Relaxed crystal structures

EuRhAsH (P4/nmm), relaxed in r2SCAN:
{"group": "P4/nmm", "origin": 2, "cell": {"a": 4.04, "c": 8.092}, "sites": [["Eu", "2c", 0.25, 0.25, 0.3435], ["Rh", "2a", 0.75, 0.25, 0], ["As", "2c", 0.25, 0.25, 0.8257], ["H", "2b", 0.75, 0.25, 0.5]]}

Eu2RhIr (Fm-3m), relaxed in r2SCAN:
{"group": "Fm-3m", "cell": {"a": 6.962}, "sites": [["Eu", "8c", 0.25, 0.25, 0.25], ["Rh", "4a", 0, 0, 0], ["Ir", "4b", 0.5, 0.5, 0.5]]}

EuRhSiH (P4/nmm), relaxed in r2SCAN:
{"group": "P4/nmm", "origin": 2, "cell": {"a": 4.047, "c": 8.006}, "sites": [["Eu", "2c", 0.25, 0.25, 0.3449], ["Rh", "2a", 0.75, 0.25, 0], ["Si", "2c", 0.25, 0.25, 0.8475], ["H", "2b", 0.75, 0.25, 0.5]]}

EuRhGeH (P4/nmm), relaxed in r2SCAN:
{"group": "P4/nmm", "origin": 2, "cell": {"a": 4.103, "c": 7.976}, "sites": [["Eu", "2c", 0.25, 0.25, 0.3461], ["Rh", "2a", 0.75, 0.25, 0], ["Ge", "2c", 0.25, 0.25, 0.8345], ["H", "2b", 0.75, 0.25, 0.5]]}

EuRhAlH (P4/nmm), relaxed in r2SCAN:
{"group": "P4/nmm", "origin": 2, "cell": {"a": 4.018, "c": 8.376}, "sites": [["Eu", "2c", 0.25, 0.25, 0.3454], ["Al", "2a", 0.75, 0.25, 0], ["Rh", "2c", 0.25, 0.25, 0.8299], ["H", "2b", 0.75, 0.25, 0.5]]}

Eu2RhSi (Amm2), relaxed in PBE:
{"group": "Amm2", "cell": {"a": 4.108, "b": 4.532, "c": 10.658}, "sites": [["Eu", "2a", 0, 0, 0.14], ["Eu", "2b", 0.5, 0, 0.8513], ["Rh", "2a", 0, 0, 0.4362], ["Si", "2b", 0.5, 0, 0.5499]]}

Eu2RhIr (Amm2), relaxed in PBE:
{"group": "Amm2", "cell": {"a": 4.504, "b": 4.433, "c": 10.157}, "sites": [["Eu", "2a", 0, 0, 0.138], ["Eu", "2b", 0.5, 0, 0.8473], ["Rh", "2a", 0, 0, 0.4442], ["Ir", "2b", 0.5, 0, 0.5433]]}

Eu2RhPt (Amm2), relaxed in r2SCAN:
{"group": "Amm2", "cell": {"a": 4.24, "b": 4.097, "c": 10.858}, "sites": [["Eu", "2a", 0, 0, 0.14], ["Eu", "2b", 0.5, 0, 0.8546], ["Rh", "2a", 0, 0, 0.4178], ["Pt", "2b", 0.5, 0, 0.5717]]}

EuRhSi (P4/nmm), relaxed in PBE:
{"group": "P4/nmm", "origin": 2, "cell": {"a": 4.111, "c": 7.257}, "sites": [["Eu", "2c", 0.25, 0.25, 0.3388], ["Rh", "2a", 0.75, 0.25, 0], ["Si", "2c", 0.25, 0.25, 0.8217]]}

Eu2RuRhSi2 (P-4m2), relaxed in PBE:
{"group": "P-4m2", "cell": {"a": 4.182, "c": 7.127}, "sites": [["Eu", "2g", 0, 0.5, 0.3326], ["Rh", "1a", 0, 0, 0], ["Ru", "1b", 0.5, 0.5, 0], ["Si", "2g", 0, 0.5, 0.8291]]}

Eu2Rh2Ge (Immm), relaxed in PBE:
{"group": "Immm", "cell": {"a": 4.107, "b": 5.804, "c": 9.076}, "sites": [["Eu", "4i", 0, 0, 0.3005], ["Rh", "4g", 0, 0.2516, 0], ["Ge", "2b", 0, 0.5, 0.5]]}

Eu2RhH4 (I4/mmm), relaxed in r2SCAN:
{"group": "I4/mmm", "cell": {"a": 3.704, "c": 13.312}, "sites": [["Eu", "4e", 0, 0, 0.3587], ["Rh", "2a", 0, 0, 0], ["H", "4c", 0, 0.5, 0], ["H", "4d", 0, 0.5, 0.25]]}
